Relaxed surfaces of Ir2OsNi3Pt2 (P4/nmm)

Miller indices refer to the conventional cell with roughly a = 2.7 Å, c = 28.9 Å. A slab's termination, or an adsorbate's site, needn't be the most stable one. Unless it was free, the lattice is the bulk crystal's, which may come from another functional.

A (001) slab (4 Ir, 6 Ni, 2 Os and 4 Pt atoms, net moment 5.3 μB), relaxed in RPBE with the first 12 atoms held:
16
Lattice="2.7302 0 0 0 2.7302 0 0 0 42.0673" pbc="T T F"
Pt 2.048 2.048 10.854
Ni 0.683 0.683 12.686
Ni 2.048 2.048 14.272
Pt 0.683 0.683 16.105
Ni 2.048 2.048 17.939
Pt 0.683 0.683 19.768
Ni 2.048 2.048 21.615
Ir 0.683 0.683 23.434
Os 2.048 2.048 25.321
Ir 0.683 0.683 27.229
Ir 2.048 2.048 29.263
Os 0.683 0.683 31.17
Pt 2.048 2.048 7.231
Ni 0.683 0.683 9.003
Ir 2.048 2.048 33.075
Ni 0.683 0.683 34.796

A (001) slab with N added as an adsorbate (16 Ir, 1 N, 24 Ni, 8 Os and 16 Pt atoms, net moment 21.3 μB), relaxed in RPBE with the first 56 atoms held:
65
Lattice="5.4604 0 0 0 5.4604 0 0 0 42.0673" pbc="T T F"
Pt 2.048 2.048 5.981
Pt 4.778 2.048 5.981
Pt 2.048 4.778 5.981
Pt 4.778 4.778 5.981
Ni 0.683 0.683 7.753
Ni 3.413 0.683 7.753
Ni 0.683 3.413 7.753
Ni 3.413 3.413 7.753
Pt 2.048 2.048 9.604
Pt 4.778 2.048 9.604
Pt 2.048 4.778 9.604
Pt 4.778 4.778 9.604
Ni 0.683 0.683 11.436
Ni 3.413 0.683 11.436
Ni 0.683 3.413 11.436
Ni 3.413 3.413 11.436
Ni 2.048 2.048 13.022
Ni 4.778 2.048 13.022
Ni 2.048 4.778 13.022
Ni 4.778 4.778 13.022
Pt 0.683 0.683 14.855
Pt 3.413 0.683 14.855
Pt 0.683 3.413 14.855
Pt 3.413 3.413 14.855
Ni 2.048 2.048 16.689
Ni 4.778 2.048 16.689
Ni 2.048 4.778 16.689
Ni 4.778 4.778 16.689
Pt 0.683 0.683 18.518
Pt 3.413 0.683 18.518
Pt 0.683 3.413 18.518
Pt 3.413 3.413 18.518
Ni 2.048 2.048 20.365
Ni 4.778 2.048 20.365
Ni 2.048 4.778 20.365
Ni 4.778 4.778 20.365
Ir 0.683 0.683 22.184
Ir 3.413 0.683 22.184
Ir 0.683 3.413 22.184
Ir 3.413 3.413 22.184
Os 2.048 2.048 24.071
Os 4.778 2.048 24.071
Os 2.048 4.778 24.071
Os 4.778 4.778 24.071
Ir 0.683 0.683 25.979
Ir 3.413 0.683 25.979
Ir 0.683 3.413 25.979
Ir 3.413 3.413 25.979
Ir 2.048 2.048 28.013
Ir 4.778 2.048 28.013
Ir 2.048 4.778 28.013
Ir 4.778 4.778 28.013
Os 0.683 0.683 29.92
Os 3.413 0.683 29.92
Os 0.683 3.413 29.92
Os 3.413 3.413 29.92
Ir 2.048 2.048 31.749
Ir 4.778 2.048 31.796
Ir 2.048 4.778 31.796
Ir 4.778 4.778 31.872
Ni 0.715 0.715 33.614
Ni 3.381 0.715 33.614
Ni 0.715 3.381 33.614
Ni 3.381 3.381 33.614
N 2.048 2.048 33.918

A (001) slab with O added as an adsorbate (16 Ir, 24 Ni, 1 O, 8 Os and 16 Pt atoms, net moment 22.1 μB), relaxed in RPBE with the first 56 atoms held:
65
Lattice="5.4604 0 0 0 5.4604 0 0 0 42.0673" pbc="T T F"
Pt 2.048 2.048 5.981
Pt 4.778 2.048 5.981
Pt 2.048 4.778 5.981
Pt 4.778 4.778 5.981
Ni 0.683 0.683 7.753
Ni 3.413 0.683 7.753
Ni 0.683 3.413 7.753
Ni 3.413 3.413 7.753
Pt 2.048 2.048 9.604
Pt 4.778 2.048 9.604
Pt 2.048 4.778 9.604
Pt 4.778 4.778 9.604
Ni 0.683 0.683 11.436
Ni 3.413 0.683 11.436
Ni 0.683 3.413 11.436
Ni 3.413 3.413 11.436
Ni 2.048 2.048 13.022
Ni 4.778 2.048 13.022
Ni 2.048 4.778 13.022
Ni 4.778 4.778 13.022
Pt 0.683 0.683 14.855
Pt 3.413 0.683 14.855
Pt 0.683 3.413 14.855
Pt 3.413 3.413 14.855
Ni 2.048 2.048 16.689
Ni 4.778 2.048 16.689
Ni 2.048 4.778 16.689
Ni 4.778 4.778 16.689
Pt 0.683 0.683 18.518
Pt 3.413 0.683 18.518
Pt 0.683 3.413 18.518
Pt 3.413 3.413 18.518
Ni 2.048 2.048 20.365
Ni 4.778 2.048 20.365
Ni 2.048 4.778 20.365
Ni 4.778 4.778 20.365
Ir 0.683 0.683 22.184
Ir 3.413 0.683 22.184
Ir 0.683 3.413 22.184
Ir 3.413 3.413 22.184
Os 2.048 2.048 24.071
Os 4.778 2.048 24.071
Os 2.048 4.778 24.071
Os 4.778 4.778 24.071
Ir 0.683 0.683 25.979
Ir 3.413 0.683 25.979
Ir 0.683 3.413 25.979
Ir 3.413 3.413 25.979
Ir 2.048 2.048 28.013
Ir 4.778 2.048 28.013
Ir 2.048 4.778 28.013
Ir 4.778 4.778 28.013
Os 0.683 0.683 29.92
Os 3.413 0.683 29.92
Os 0.683 3.413 29.92
Os 3.413 3.413 29.92
Ir 2.048 2.048 31.712
Ir 4.778 2.048 31.814
Ir 2.048 4.778 31.814
Ir 4.778 4.778 31.958
Ni 0.773 0.773 33.612
Ni 3.323 0.772 33.612
Ni 0.772 3.323 33.612
Ni 3.323 3.323 33.612
O 2.048 2.048 34.505
